Relaxed point defects in Zn2AlGa3O8 (R-3m)

Each is one defect in a periodic cell, named by the atoms that it adds and removes. Nearby atoms may have rearranged, and its site needn't be the most stable one. Unless it was free, the lattice is the bulk crystal's, which may come from another functional.

O in place of one Ga atom (Al6Ga17O49Zn12, charge -5), loosely relaxed in r2SCAN:
84
Lattice="-2.9309 -1.6922 9.4948 -5.8618 -6.7687 -4.7474 2.9309 -8.4608 4.7474" pbc="T T T"
Ga -4.387 -5.9 -2.418
O -5.834 -6.75 -1.405
O -4.603 -9.376 -1.261
O -2.937 -6.564 -1.27
Zn -2.964 -8.417 -0.692
Al -2.948 -5.106 0.019
Zn -3.014 -11.764 0.587
Zn -5.861 -6.717 0.581
O -4.342 -5.717 1.045
O -1.503 -5.649 0.954
O -2.92 -13.678 1.149
O -3.02 -8.731 1.135
O -5.945 -8.609 1.135
O -2.948 -3.571 1.123
O -1.345 -10.952 1.175
O -4.646 -10.878 1.155
O -0.006 -3.343 1.305
Ga -4.404 -9.18 2.297
Ga -1.551 -9.13 2.252
Ga -1.534 -4.367 2.331
Ga 1.403 -4.214 2.341
Ga -0.061 -1.685 2.317
Ga -4.357 -14.298 2.386
Ga -5.885 -11.793 2.371
Ga -0.052 -11.827 2.383
Ga -4.378 -4.356 2.376
O -1.706 -7.447 3.057
O -0.052 -10.115 3.329
O -5.917 -10.108 3.36
O -2.936 -4.954 3.415
O -1.346 -12.753 3.487
O -2.94 -9.872 3.474
O -7.569 -7.697 3.497
O 1.578 -7.693 3.508
O -0.018 -4.893 3.53
O -1.319 -2.61 3.506
O -4.509 -12.643 3.57
O -4.417 -7.781 3.574
Zn -0.199 -6.915 4.133
Zn -5.919 -6.801 4.11
Zn -2.876 -11.687 4.16
Al -2.849 -8.065 4.392
Al -5.859 -13.457 4.722
Al 2.891 -8.442 4.708
Al -0.057 -3.372 4.693
O -1.316 -8.487 5.156
Zn -5.766 -10.063 5.318
Zn -0.115 -10.091 5.327
Zn -2.988 -4.989 5.287
O -5.884 -11.977 5.925
O -7.48 -9.189 5.882
O 1.642 -9.156 5.902
O -3.004 -6.843 5.877
O -1.353 -4.096 5.924
O -4.581 -14.252 5.957
O -4.144 -9.256 6.013
O -4.614 -4.17 5.986
O -2.936 -11.822 6.109
O -5.889 -6.773 6.059
O 0.108 -6.646 6.116
O -1.014 -9.726 7.018
Ga -1.346 -7.789 6.954
Ga -4.353 -7.6 7.048
Ga -4.415 -12.665 7.095
Ga -1.518 -2.513 7.066
Ga -2.834 -10.189 7.21
O -5.924 -13.511 8.113
O -2.904 -8.389 8.098
O -4.59 -5.984 8.202
O -3.066 -13.437 8.273
O -4.274 -11.108 8.28
O -1.299 -5.982 8.266
O -2.973 -3.193 8.257
O 0.172 -8.118 8.387
O -1.729 -11.381 8.472
Zn -0.113 -10.175 8.714
Zn -2.969 -5.122 8.847
Al -3.02 -11.952 9.508
Zn -2.987 -8.459 10.069
O -2.943 -10.35 10.603
O -1.324 -7.485 10.655
O -0.061 -10.134 10.776
Ga -1.527 -10.991 11.822
Ga -0.063 -8.438 11.816

O in place of one Ga atom (Al6Ga17O49Zn12, charge -2, atomic moments summing to 0.9 μB), loosely relaxed in r2SCAN:
84
Lattice="-2.9309 -1.6922 9.4948 -5.8618 -6.7687 -4.7474 2.9309 -8.4608 4.7474" pbc="T T T"
Ga -4.415 -5.907 -2.388
O -5.886 -6.747 -1.383
O -4.55 -9.341 -1.221
O -2.963 -6.581 -1.206
Zn -2.93 -8.428 -0.554
Al -5.863 -10.092 -0.005
Al -2.975 -5.098 0.038
Zn -2.957 -11.802 0.595
Zn -5.836 -6.742 0.598
O -1.282 -10.989 1.149
O -4.343 -5.704 1.068
O -1.538 -5.643 1.052
O -2.963 -3.519 1.147
O -2.971 -13.703 1.163
O -4.598 -10.919 1.187
O -5.888 -8.621 1.192
O -2.928 -8.673 1.317
O 0.003 -3.33 1.343
Ga -1.541 -9.431 2.285
Ga -4.386 -9.195 2.371
Ga -4.39 -4.331 2.352
Ga -1.533 -4.257 2.359
Ga -0.023 -1.671 2.355
O -1.297 -6.836 3.102
O -5.906 -10.162 3.381
O -0.012 -10.189 3.355
O -2.957 -4.776 3.448
O -4.585 -12.796 3.547
O -1.323 -12.771 3.485
O -7.513 -7.704 3.524
O 1.634 -7.71 3.532
O 0.048 -4.773 3.545
O -1.282 -2.564 3.541
O -2.962 -10.034 3.584
O -1.58 -8.04 3.69
O -4.346 -7.851 3.682
Zn -5.843 -6.782 4.112
Zn -2.93 -11.89 4.17
Zn 0.301 -6.538 4.236
Al -3.087 -8.517 4.776
Zn -5.887 -10.139 5.326
Zn -0.056 -10.144 5.314
Zn -2.937 -5.117 5.291
O -4.586 -14.295 5.92
O -5.878 -12.026 5.914
O -7.51 -9.192 5.916
O 1.588 -9.193 5.911
O -2.956 -6.979 5.937
O -4.562 -4.156 5.927
O -1.322 -4.133 5.932
O -4.287 -9.261 6.025
O -1.677 -9.229 5.961
O -2.973 -11.84 6.112
O -5.874 -6.8 6.082
O -0.023 -6.763 6.102
Ga -4.407 -12.692 7.109
Ga -7.332 -12.638 7.084
Ga -1.507 -7.633 7.114
Ga 1.443 -7.618 7.118
Ga -5.849 -5.108 7.098
Ga -0.017 -5.05 7.126
Ga -1.487 -2.546 7.105
Ga -2.948 -10.178 7.154
Ga -4.422 -7.625 7.152
O -5.89 -13.537 8.124
O -2.954 -8.464 8.159
O -4.568 -6.008 8.247
O -2.965 -13.374 8.284
O -4.27 -11.118 8.305
O -1.68 -11.067 8.303
O -0.028 -8.289 8.281
O -1.332 -6.023 8.283
O -2.959 -3.202 8.286
Zn -0.029 -10.209 8.856
Zn -2.973 -5.096 8.894
Al -2.928 -11.87 9.466
Al -0.035 -6.783 9.481
Zn -3.009 -8.486 10.154
O -2.957 -10.377 10.681
O -1.331 -7.525 10.686
O -0.028 -10.16 10.829
Ga -1.498 -11.02 11.845
Ga -0.005 -8.459 11.831
Al -0.01 -10.151 14.224

O in place of one Ga atom (Al6Ga17O49Zn12, charge -4, atomic moments summing to 0.9 μB), loosely relaxed in r2SCAN:
84
Lattice="-2.9309 -1.6922 9.4948 -5.8618 -6.7687 -4.7474 2.9309 -8.4608 4.7474" pbc="T T T"
Ga -4.39 -5.898 -2.419
O -5.843 -6.748 -1.41
O -4.598 -9.373 -1.256
O -2.933 -6.572 -1.274
Zn -2.97 -8.421 -0.655
Al -2.949 -5.122 0.031
Zn -3.001 -11.767 0.58
Zn -5.864 -6.72 0.576
O -4.354 -5.711 1.044
O -1.53 -5.699 1.009
O -2.925 -13.678 1.144
O -4.633 -10.871 1.148
O -5.942 -8.609 1.129
O -2.943 -3.575 1.127
O -1.337 -10.936 1.167
O -2.992 -8.663 1.19
O -0.008 -3.346 1.305
Ga -4.409 -9.17 2.289
Ga -1.549 -9.167 2.289
Ga -1.534 -4.353 2.329
Ga 1.414 -4.202 2.335
Ga -0.045 -1.682 2.316
Ga -4.363 -14.308 2.373
Ga -5.879 -11.787 2.36
Ga -0.041 -11.831 2.369
Ga -4.383 -4.35 2.37
O -5.918 -10.115 3.349
O -0.04 -10.128 3.32
O -1.711 -7.526 3.263
O -2.943 -4.932 3.415
O -1.334 -12.759 3.482
O -2.959 -9.91 3.486
O -7.566 -7.691 3.491
O 1.577 -7.686 3.504
O -0.017 -4.881 3.525
O -1.324 -2.598 3.493
O -4.525 -12.672 3.554
O -4.441 -7.794 3.586
Zn -5.923 -6.777 4.103
Zn -0.14 -6.831 4.13
Zn -2.883 -11.74 4.152
Al -2.979 -8.229 4.513
Al -5.859 -13.464 4.72
Al -0.06 -3.361 4.691
O -1.294 -8.559 5.113
Zn -5.77 -10.06 5.3
Zn -0.021 -10.148 5.299
Zn -2.978 -5.03 5.283
O -4.584 -14.249 5.943
O -5.878 -11.967 5.914
O -7.472 -9.186 5.88
O -4.094 -9.213 5.933
O 1.647 -9.158 5.897
O -2.958 -6.885 5.919
O -1.349 -4.104 5.914
O -4.603 -4.167 5.963
O -2.943 -11.817 6.105
O -5.875 -6.771 6.06
O 0.078 -6.663 6.108
O -1.088 -9.67 6.887
Ga -1.38 -7.707 7.004
Ga -4.414 -12.665 7.091
Ga -4.365 -7.583 7.08
Ga -1.517 -2.513 7.057
Ga -2.875 -10.189 7.198
O -5.916 -13.506 8.105
O -2.926 -8.408 8.106
O -4.587 -5.985 8.222
O -3.042 -13.401 8.276
O -4.28 -11.091 8.272
O -1.306 -5.989 8.259
O -2.971 -3.186 8.254
O -1.712 -11.292 8.444
O 0.133 -8.143 8.368
Zn -0.105 -10.147 8.691
Zn -2.964 -5.105 8.848
Al -3.001 -11.916 9.502
Zn -2.98 -8.449 10.073
O -2.958 -10.337 10.631
O -1.324 -7.477 10.651
O -0.06 -10.129 10.772
Ga -1.516 -10.991 11.812
Ga -0.059 -8.438 11.809
Al -0.033 -10.127 14.196

O in place of one Al atom (Al5Ga18O49Zn12, charge +1, atomic moments summing to 1.8 μB), loosely relaxed in r2SCAN:
84
Lattice="-2.9309 -1.6922 9.4948 -5.8618 -6.7687 -4.7474 2.9309 -8.4608 4.7474" pbc="T T T"
Ga -4.374 -5.98 -2.418
Ga -5.729 -8.483 -2.337
O -5.918 -6.797 -1.383
O -4.523 -9.458 -1.159
O -2.913 -6.584 -1.188
Zn -2.917 -8.455 -0.621
Al -5.858 -10.143 0.009
Al -2.922 -5.095 -0.014
Zn -2.936 -11.779 0.577
Zn -5.843 -6.773 0.593
O -4.565 -10.901 1.209
O -1.298 -10.902 1.164
O -5.845 -8.646 1.166
O -4.227 -5.829 1.184
O -1.608 -5.82 1.196
O -2.923 -3.569 1.177
O -2.916 -8.457 1.339
O -2.93 -13.505 1.437
O 0.006 -3.369 1.356
Ga -1.464 -9.311 2.345
Ga -5.884 -11.805 2.398
Ga -7.303 -9.252 2.402
Ga -4.388 -9.292 2.364
Ga -2.925 -6.768 2.354
Ga -4.391 -4.236 2.363
Ga -1.467 -4.214 2.363
Ga -4.389 -14.29 2.467
O 0.015 -10.192 3.334
O -5.859 -10.134 3.4
O -7.379 -7.632 3.363
O -2.916 -5.071 3.378
O -1.301 -12.802 3.54
O -2.911 -9.966 3.539
O -4.215 -7.702 3.541
O -1.622 -7.715 3.54
O -1.286 -2.596 3.505
O -4.576 -12.731 3.592
O -0.007 -4.888 3.551
O 1.464 -7.852 3.729
Zn -2.913 -11.836 4.128
Zn -5.851 -6.769 4.12
Zn -0.177 -6.674 4.243
Al -2.936 -8.46 4.737
O 2.268 -8.448 4.746
Al -5.874 -13.521 4.764
Zn -0.172 -10.243 5.242
Zn -2.918 -5.086 5.335
Zn -5.851 -10.156 5.356
O 1.471 -9.079 5.771
O -4.526 -14.249 5.887
O -4.217 -9.216 5.936
O -1.621 -9.198 5.939
O -2.915 -6.952 5.941
O -4.574 -4.187 5.88
O -1.306 -4.122 5.931
O -5.87 -12.04 5.965
O -2.908 -11.829 6.084
O -7.374 -9.305 6.131
O -5.858 -6.791 6.078
O 0.009 -6.734 6.15
Ga -5.721 -15.216 7.076
Ga -7.312 -12.722 7.137
Ga -4.375 -12.677 7.097
Ga -2.923 -10.152 7.117
Ga -4.39 -7.63 7.113
Ga -1.469 -7.611 7.136
Ga -5.884 -5.123 7.08
O -2.923 -3.418 8.045
O -5.85 -13.579 8.141
O -2.92 -8.465 8.142
O -2.926 -13.349 8.267
O -4.231 -11.091 8.281
O -1.611 -11.087 8.286
O 0.011 -8.267 8.295
O -4.56 -6.025 8.281
O -1.308 -6.022 8.324
Zn 0.005 -10.148 8.885
Zn -2.941 -5.135 8.916
Al -2.935 -11.852 9.454
Zn -2.925 -8.468 10.099
O -2.912 -10.348 10.688
O -1.289 -7.561 10.736
O -0.058 -10.128 10.86
Ga -1.453 -11.102 11.768

O in place of one Al atom (Al5Ga18O49Zn12, charge -1), loosely relaxed in r2SCAN:
84
Lattice="-2.9309 -1.6922 9.4948 -5.8618 -6.7687 -4.7474 2.9309 -8.4608 4.7474" pbc="T T T"
Ga -4.451 -5.948 -2.453
Ga -5.871 -8.438 -2.355
Ga -4.386 -11.009 -2.338
O -5.854 -6.762 -1.287
O -4.554 -9.46 -1.155
O -2.905 -6.552 -1.185
Zn -2.97 -8.432 -0.659
Al -5.845 -10.181 0.02
Al -2.937 -5.078 -0.018
Zn -2.937 -11.869 0.606
Zn -5.863 -6.773 0.637
O -4.565 -10.922 1.217
O -1.294 -10.894 1.162
O -5.8 -8.665 1.158
O -4.228 -5.835 1.203
O -1.613 -5.824 1.193
O -2.927 -3.591 1.181
O -2.91 -8.462 1.327
O -2.982 -13.576 1.412
O -0.002 -3.402 1.384
Ga -1.464 -9.317 2.349
Ga -0.027 -11.853 2.361
Ga -5.866 -11.831 2.407
Ga -4.373 -9.313 2.363
Ga -7.257 -9.211 2.365
Ga -2.916 -6.773 2.351
Ga -1.468 -4.229 2.387
O 0.041 -10.126 3.342
O -7.257 -7.572 3.253
O -5.859 -10.125 3.408
O -2.931 -5.093 3.388
O -2.912 -9.98 3.531
O 1.68 -7.819 3.505
O -4.189 -7.711 3.54
O -1.592 -7.721 3.529
O -4.616 -12.753 3.586
O -1.279 -12.768 3.557
O 0.015 -4.949 3.574
O -1.288 -2.728 3.629
Zn -2.943 -11.889 4.089
Zn -5.809 -6.742 4.14
Zn -0.046 -6.772 4.217
O 2.423 -8.725 4.371
Al -2.922 -8.466 4.736
Zn -0.006 -10.16 5.314
Zn -2.9 -5.081 5.336
Zn -5.883 -10.137 5.365
O -4.544 -14.229 5.887
O -4.228 -9.202 5.921
O -1.639 -9.2 5.919
O -2.929 -6.947 5.93
O -4.568 -4.169 5.869
O -5.887 -12.029 5.955
O -1.325 -4.126 6.009
O -2.924 -11.832 6.064
O -5.861 -6.76 6.084
O -0.022 -6.764 6.129
O -7.383 -9.321 6.169
O 1.31 -9.399 6.44
Ga -5.739 -15.214 7.096
Ga -4.396 -12.666 7.082
Ga -1.46 -12.681 7.095
Ga -2.927 -10.144 7.086
Ga -4.415 -7.615 7.107
Ga -1.479 -7.608 7.133
Ga 1.473 -7.639 7.14
O -5.835 -13.549 8.146
O -2.947 -8.455 8.126
O -3.027 -3.115 8.232
O -2.925 -13.326 8.261
O -4.249 -11.075 8.26
O -1.62 -11.073 8.267
O -4.544 -5.982 8.276
O -1.355 -5.969 8.315
O -0.088 -8.21 8.372
Zn 0.065 -10.113 8.768
Zn -2.963 -5.089 8.96
Al -2.963 -11.848 9.426
Al -0.028 -6.738 9.508
Zn -2.924 -8.428 10.07
O -2.952 -10.324 10.621
O 0.008 -10.147 10.785
O -1.309 -7.546 10.752
Ga -1.481 -11.018 11.635

O in place of one Al atom (Al5Ga18O49Zn12, charge -3), loosely relaxed in r2SCAN:
84
Lattice="-2.9309 -1.6922 9.4948 -5.8618 -6.7687 -4.7474 2.9309 -8.4608 4.7474" pbc="T T T"
Ga -5.846 -8.431 -2.418
Ga -4.429 -5.969 -2.434
O -5.844 -6.775 -1.302
O -4.54 -9.426 -1.169
O -2.883 -6.598 -1.153
Zn -2.935 -8.472 -0.631
Al -5.85 -10.135 0.009
Al -2.905 -5.108 0.009
Zn -2.941 -11.882 0.57
Zn -5.851 -6.792 0.615
O -4.535 -10.898 1.199
O -1.309 -10.927 1.16
O -5.835 -8.657 1.199
O -4.211 -5.856 1.226
O -1.59 -5.854 1.237
O -2.914 -3.606 1.208
O -2.917 -13.55 1.431
O -2.911 -8.474 1.353
O 0.009 -3.403 1.371
Ga -5.84 -11.834 2.381
Ga -4.391 -9.31 2.372
Ga -1.448 -9.348 2.368
Ga -2.913 -6.783 2.388
Ga -4.366 -4.238 2.382
Ga -1.453 -4.204 2.402
Ga -7.358 -9.3 2.461
O 1.286 -7.07 3.004
O -7.365 -7.62 3.338
O -0.077 -10.3 3.382
O -5.827 -10.146 3.405
O -2.913 -5.095 3.427
O -4.558 -12.754 3.56
O -1.267 -12.834 3.586
O -2.927 -9.987 3.554
O -4.218 -7.717 3.567
O -1.647 -7.741 3.562
O -0.009 -4.84 3.564
O -1.296 -2.65 3.605
O 1.393 -8.244 3.947
Zn -2.9 -11.896 4.096
Zn -5.877 -6.777 4.137
Zn -0.173 -6.671 4.233
Al -5.825 -13.496 4.721
Al -2.926 -8.476 4.761
Zn 0.031 -10.146 5.319
Zn -5.862 -10.131 5.354
Zn -2.9 -5.046 5.425
O -4.514 -14.241 5.901
O -5.813 -11.997 5.94
O -1.617 -9.21 5.947
O -4.591 -4.204 5.905
O -1.243 -4.154 5.922
O -4.199 -9.219 5.96
O -2.911 -6.959 5.968
O -2.883 -11.833 6.088
O -5.83 -6.807 6.095
O -0.007 -6.76 6.128
O 1.454 -9.364 6.248
O -7.335 -9.312 6.169
Ga 1.517 -7.656 7.038
Ga -5.762 -15.211 7.096
Ga -7.303 -12.689 7.123
Ga -4.366 -12.663 7.094
Ga -2.886 -10.147 7.132
Ga -5.885 -5.146 7.1
Ga -4.383 -7.643 7.156
Ga -1.435 -7.623 7.161
O -2.878 -3.518 7.999
O -5.801 -13.476 8.118
O -2.899 -8.475 8.185
O -2.906 -13.342 8.277
O -4.2 -11.075 8.29
O -1.591 -11.093 8.301
O 0.007 -8.249 8.331
O -4.544 -6.058 8.313
O -1.278 -6.007 8.286
Zn 0.052 -10.118 8.894
Zn -2.911 -5.137 8.933
Al -2.916 -11.861 9.498
Zn -2.839 -8.497 10.207
O -1.265 -7.405 10.598
O -2.918 -10.402 10.705
O -0.042 -10.155 10.857
Ga -1.414 -11.127 11.95

O in place of one Al atom (Al5Ga18O49Zn12, charge -5), loosely relaxed in r2SCAN:
84
Lattice="-2.9309 -1.6922 9.4948 -5.8618 -6.7687 -4.7474 2.9309 -8.4608 4.7474" pbc="T T T"
Ga -5.862 -8.413 -2.389
Ga -4.444 -5.958 -2.347
O -4.518 -9.476 -1.196
O -5.872 -6.778 -1.225
O -2.905 -6.585 -1.108
Zn -2.966 -8.468 -0.593
Al -5.816 -10.171 -0.01
Al -2.933 -5.101 0.051
Zn -2.934 -11.901 0.61
Zn -5.976 -6.834 0.823
O -5.734 -8.737 1.097
O -4.493 -10.928 1.227
O -1.367 -10.943 1.242
O -2.935 -3.588 1.231
O -4.243 -5.836 1.259
O -1.619 -5.834 1.267
O -2.942 -8.435 1.381
O -0.031 -3.361 1.354
O -2.918 -13.552 1.504
Ga -4.356 -14.418 2.356
Ga -4.419 -9.292 2.365
Ga -1.453 -9.299 2.361
Ga -2.933 -6.752 2.442
Ga -4.394 -4.23 2.416
Ga -1.471 -4.222 2.431
Ga -7.434 -9.21 2.628
O 1.025 -7.369 2.799
O -6.851 -7.333 2.82
O -5.888 -10.117 3.412
O 0.029 -10.133 3.422
O -4.602 -12.714 3.537
O -2.942 -5.065 3.471
O 0.024 -4.871 3.518
O -1.259 -12.765 3.623
O -2.932 -9.978 3.567
O -4.201 -7.72 3.609
O -1.658 -7.727 3.596
O -1.289 -2.656 3.574
Zn -2.94 -11.886 4.109
Zn -5.813 -6.715 4.232
Zn -0.034 -6.733 4.195
Al -5.863 -13.491 4.721
Al -2.93 -8.462 4.776
Zn 0.001 -10.16 5.391
Zn -5.874 -10.112 5.37
Zn -2.932 -4.939 5.63
O -4.571 -14.131 5.814
O -4.723 -4.249 5.826
O -1.149 -4.244 5.812
O -5.854 -11.959 5.948
O -4.22 -9.209 5.97
O -1.643 -9.22 5.958
O -2.935 -6.952 5.998
O -2.9 -11.816 6.086
O -5.857 -6.81 6.149
O 0.007 -6.813 6.095
O 1.46 -9.318 6.218
O -7.313 -9.303 6.258
Ga -4.405 -12.716 7.062
Ga -5.848 -5.075 7.133
Ga -0.006 -5.061 7.081
Ga -2.938 -10.156 7.158
Ga -4.388 -7.637 7.196
Ga -1.463 -7.629 7.161
Ga -5.838 -15.37 7.37
O -2.93 -3.899 7.557
O -5.855 -13.583 8.143
O -2.925 -8.483 8.201
O -2.958 -13.301 8.275
O -4.285 -11.118 8.251
O -1.619 -11.072 8.288
O -0.018 -8.254 8.31
O -1.275 -6.011 8.251
O -4.579 -6.058 8.351
Zn 0.044 -10.129 8.895
Zn -2.912 -5.145 8.945
Al -2.982 -11.863 9.497
Zn -2.816 -8.528 10.366
O -3.108 -10.42 10.561
O -1.323 -7.332 10.55
O 0.007 -10.15 10.803
Ga -1.454 -5.936 11.83
Ga -1.314 -10.921 12.171
O 0.027 -10.136 13.326

O in place of one Al atom (Al5Ga18O49Zn12, charge -2, atomic moments summing to 0.9 μB), loosely relaxed in r2SCAN:
84
Lattice="-2.9309 -1.6922 9.4948 -5.8618 -6.7687 -4.7474 2.9309 -8.4608 4.7474" pbc="T T T"
Ga -5.85 -8.434 -2.433
Ga -4.422 -5.978 -2.437
Ga -2.964 -3.451 -2.394
O -5.853 -6.785 -1.311
O -4.553 -9.443 -1.171
O -2.881 -6.595 -1.166
Zn -2.946 -8.472 -0.644
Al -5.861 -10.144 0.007
Al -2.908 -5.107 -0.008
Zn -2.933 -11.865 0.583
Zn -5.839 -6.806 0.606
O -4.554 -10.917 1.194
O -1.294 -10.912 1.155
O -5.842 -8.671 1.188
O -4.217 -5.853 1.206
O -1.591 -5.852 1.215
O -2.918 -3.604 1.194
O -2.91 -8.482 1.338
O -2.914 -13.546 1.448
O 0.011 -3.413 1.361
Ga -4.349 -14.414 2.321
Ga -5.855 -11.845 2.394
Ga -4.39 -9.324 2.357
Ga -1.449 -9.345 2.355
Ga -2.924 -6.788 2.355
Ga -4.37 -4.241 2.367
Ga -1.461 -4.209 2.378
Ga -7.337 -9.297 2.469
O -7.295 -7.617 3.32
O -0.036 -10.266 3.368
O -5.832 -10.16 3.402
O -2.912 -5.104 3.405
O -2.919 -9.992 3.538
O -4.207 -7.727 3.548
O -1.65 -7.736 3.539
O -0.005 -4.876 3.538
O -4.579 -12.769 3.564
O -1.267 -12.821 3.58
O -1.307 -2.666 3.59
O 1.119 -8.204 3.814
O 1.769 -7.017 3.797
Zn -2.913 -11.904 4.084
Zn -5.827 -6.759 4.139
Zn -0.292 -6.606 4.27
Al -5.845 -13.526 4.737
Al -2.932 -8.487 4.749
Zn 0.023 -10.163 5.332
Zn -5.864 -10.145 5.35
Zn -2.907 -5.078 5.381
O -4.499 -14.234 5.886
O -5.842 -12.025 5.927
O -4.205 -9.225 5.943
O -1.618 -9.218 5.932
O -2.914 -6.967 5.948
O -4.587 -4.211 5.872
O -1.271 -4.164 5.927
O -2.887 -11.834 6.071
O -5.833 -6.799 6.089
O -0.027 -6.769 6.143
O -7.333 -9.32 6.168
O 1.472 -9.325 6.195
Ga -5.681 -15.192 7.09
Ga -7.293 -12.681 7.127
Ga -4.361 -12.646 7.079
Ga -2.892 -10.155 7.111
Ga -4.388 -7.643 7.135
Ga -1.449 -7.636 7.159
O -5.775 -13.453 8.122
O -2.908 -3.421 8.05
O -2.909 -8.48 8.161
O -2.904 -13.336 8.265
O -4.204 -11.064 8.28
O -1.592 -11.091 8.292
O -0.013 -8.263 8.341
O -4.541 -6.049 8.293
O -1.304 -6.031 8.317
Zn 0.045 -10.132 8.895
Zn -2.926 -5.101 8.91
Al -2.926 -11.851 9.471
Zn -2.873 -8.474 10.131
O -2.905 -10.366 10.705
O -1.264 -7.515 10.724
O -0.071 -10.11 10.884
Ga -1.402 -11.176 11.831

O in place of one Al atom (Al5Ga18O49Zn12, charge -4, atomic moments summing to 0.9 μB), loosely relaxed in r2SCAN:
84
Lattice="-2.9309 -1.6922 9.4948 -5.8618 -6.7687 -4.7474 2.9309 -8.4608 4.7474" pbc="T T T"
Ga -4.468 -5.963 -2.372
O -4.558 -9.515 -1.185
O -5.904 -6.795 -1.239
O -2.916 -6.58 -1.117
Zn -3.012 -8.476 -0.64
Al -2.954 -5.098 0.039
Zn -2.925 -11.908 0.603
Zn -5.963 -6.828 0.719
O -5.727 -8.79 1.067
O -4.54 -10.986 1.203
O -1.326 -10.914 1.211
O -1.637 -5.855 1.246
O -4.249 -5.846 1.24
O -2.953 -3.598 1.234
O -2.922 -8.469 1.352
O -0.045 -3.413 1.367
O -2.957 -13.525 1.548
Ga -4.406 -9.335 2.336
Ga -0.019 -11.853 2.404
Ga -1.472 -9.316 2.38
Ga -2.972 -6.789 2.412
Ga -1.487 -4.247 2.409
Ga -0.027 -1.676 2.37
Ga -7.34 -9.196 2.527
O -6.759 -7.238 2.516
O 1.405 -7.608 3.244
O -0.029 -10.165 3.415
O -5.863 -10.136 3.398
O -2.959 -5.097 3.443
O -4.653 -12.726 3.539
O -0.02 -4.939 3.542
O -1.286 -12.78 3.622
O -2.945 -10.002 3.55
O -4.231 -7.75 3.587
O -1.659 -7.733 3.574
O -1.32 -2.694 3.582
Zn -2.979 -11.921 4.102
O -7.791 -7.941 4.116
Zn -5.982 -6.836 4.209
Zn -0.007 -6.807 4.168
Al 0.007 -3.46 4.743
Al -2.959 -8.482 4.757
Zn -5.912 -10.111 5.345
Zn -0.003 -10.162 5.378
Zn -2.945 -5.034 5.445
O -4.586 -14.071 5.769
O -5.922 -11.972 5.95
O -1.662 -9.219 5.949
O -4.626 -4.16 5.922
O -1.271 -4.197 5.908
O -4.241 -9.213 5.964
O -2.962 -6.96 5.973
O -2.916 -11.816 6.093
O -5.867 -6.775 6.149
O -0.045 -6.801 6.102
O 1.466 -9.314 6.19
O -7.318 -9.346 6.317
Ga -4.413 -12.695 7.065
Ga -2.945 -10.156 7.139
Ga 1.471 -7.651 7.107
Ga -1.485 -7.623 7.136
Ga -0.038 -5.077 7.1
Ga -1.491 -12.709 7.156
Ga -4.425 -7.631 7.169
Ga -5.777 -15.306 7.288
O -2.946 -3.462 7.974
O -5.837 -13.556 8.142
O -2.95 -8.473 8.176
O -2.955 -13.31 8.317
O -4.268 -11.088 8.28
O -1.626 -11.073 8.308
O -0.062 -8.259 8.315
O -4.578 -6.036 8.341
O -1.353 -6.017 8.284
Zn 0.044 -10.126 8.906
Zn -2.956 -5.066 8.926
Al -2.961 -11.851 9.499
Al -0.056 -6.724 9.479
Zn -2.896 -8.482 10.182
O -2.981 -10.375 10.658
O -1.322 -7.471 10.659
O 0.021 -10.141 10.846
Ga -1.431 -10.99 11.926
Ga -1.476 -5.956 11.853

Zn in place of one O atom (Al6Ga18O47Zn13, charge +2), loosely relaxed in r2SCAN:
84
Lattice="-2.9309 -1.6922 9.4948 -5.8618 -6.7687 -4.7474 2.9309 -8.4608 4.7474" pbc="T T T"
Ga -4.42 -5.947 -2.316
Ga -2.9 -3.355 -2.321
O -5.907 -6.755 -1.33
O -4.619 -9.383 -1.156
O -2.939 -6.58 -1.209
Zn -2.943 -8.45 -0.617
Al -2.949 -5.076 0.001
Zn -5.897 -6.739 0.63
Zn -3.868 -11.368 0.684
O -2.954 -13.692 1.204
O -1.29 -10.906 1.2
O -5.869 -8.657 1.204
O -4.255 -5.842 1.21
O -1.64 -5.82 1.194
O -2.964 -3.57 1.185
O -2.917 -8.484 1.336
O -0.051 -3.358 1.365
Ga -7.338 -9.28 2.404
Ga -4.366 -9.35 2.354
Ga -1.455 -9.3 2.388
Ga -2.908 -6.777 2.354
Ga -1.52 -4.218 2.354
Ga 1.399 -4.191 2.374
Ga -0.052 -1.662 2.362
O -5.856 -10.14 3.385
O 0.007 -10.137 3.412
O -2.961 -5.083 3.393
O -1.308 -12.788 3.547
O -4.169 -7.769 3.51
O -1.616 -7.705 3.548
O -1.41 -2.581 3.509
O -4.591 -12.765 3.583
O -2.908 -9.988 3.553
O 1.616 -7.687 3.563
O -7.493 -7.619 3.606
O -0.036 -4.846 3.599
Zn -2.931 -11.856 4.146
Zn -5.67 -6.863 4.062
Zn -0.024 -6.762 4.151
Al -0.204 -3.262 4.683
Al -2.906 -8.477 4.751
Al 2.882 -8.469 4.771
Zn -5.88 -10.133 5.369
Zn -0.022 -10.15 5.371
Zn -2.939 -5.077 5.351
O -4.252 -9.202 5.937
O -2.953 -6.949 5.939
O -4.604 -14.266 5.997
O -5.914 -12.01 5.985
O -7.516 -9.201 5.962
O -1.635 -9.207 5.961
O 1.589 -9.177 5.957
O -4.547 -4.124 5.958
O -1.289 -4.114 5.95
O -2.95 -11.853 6.114
O -5.931 -6.731 6.05
O -0.017 -6.731 6.118
Ga -1.486 -12.695 7.115
Ga -4.431 -12.641 7.11
Ga -2.948 -10.145 7.123
Ga -4.407 -7.614 7.116
Ga -1.499 -7.605 7.135
Ga 1.426 -7.595 7.154
Ga -0.071 -5.078 7.182
O -2.95 -8.459 8.146
O -5.928 -13.501 8.273
O -3.01 -13.389 8.346
O -4.25 -11.09 8.303
O -1.654 -11.111 8.298
O -0.041 -8.245 8.326
O -4.564 -6.023 8.289
O -1.346 -5.998 8.323
O -2.923 -3.17 8.314
Zn -0.087 -10.11 8.903
Zn -2.967 -5.056 8.9
Al -2.918 -11.803 9.514
Al -0.042 -6.752 9.523
Zn -4.68 -14.205 9.7
Zn -2.952 -8.452 10.098
O -2.929 -10.323 10.703
O -1.345 -7.49 10.738
O 0.007 -10.134 10.868
Ga -1.471 -10.986 11.879
Ga -0.06 -8.449 11.864
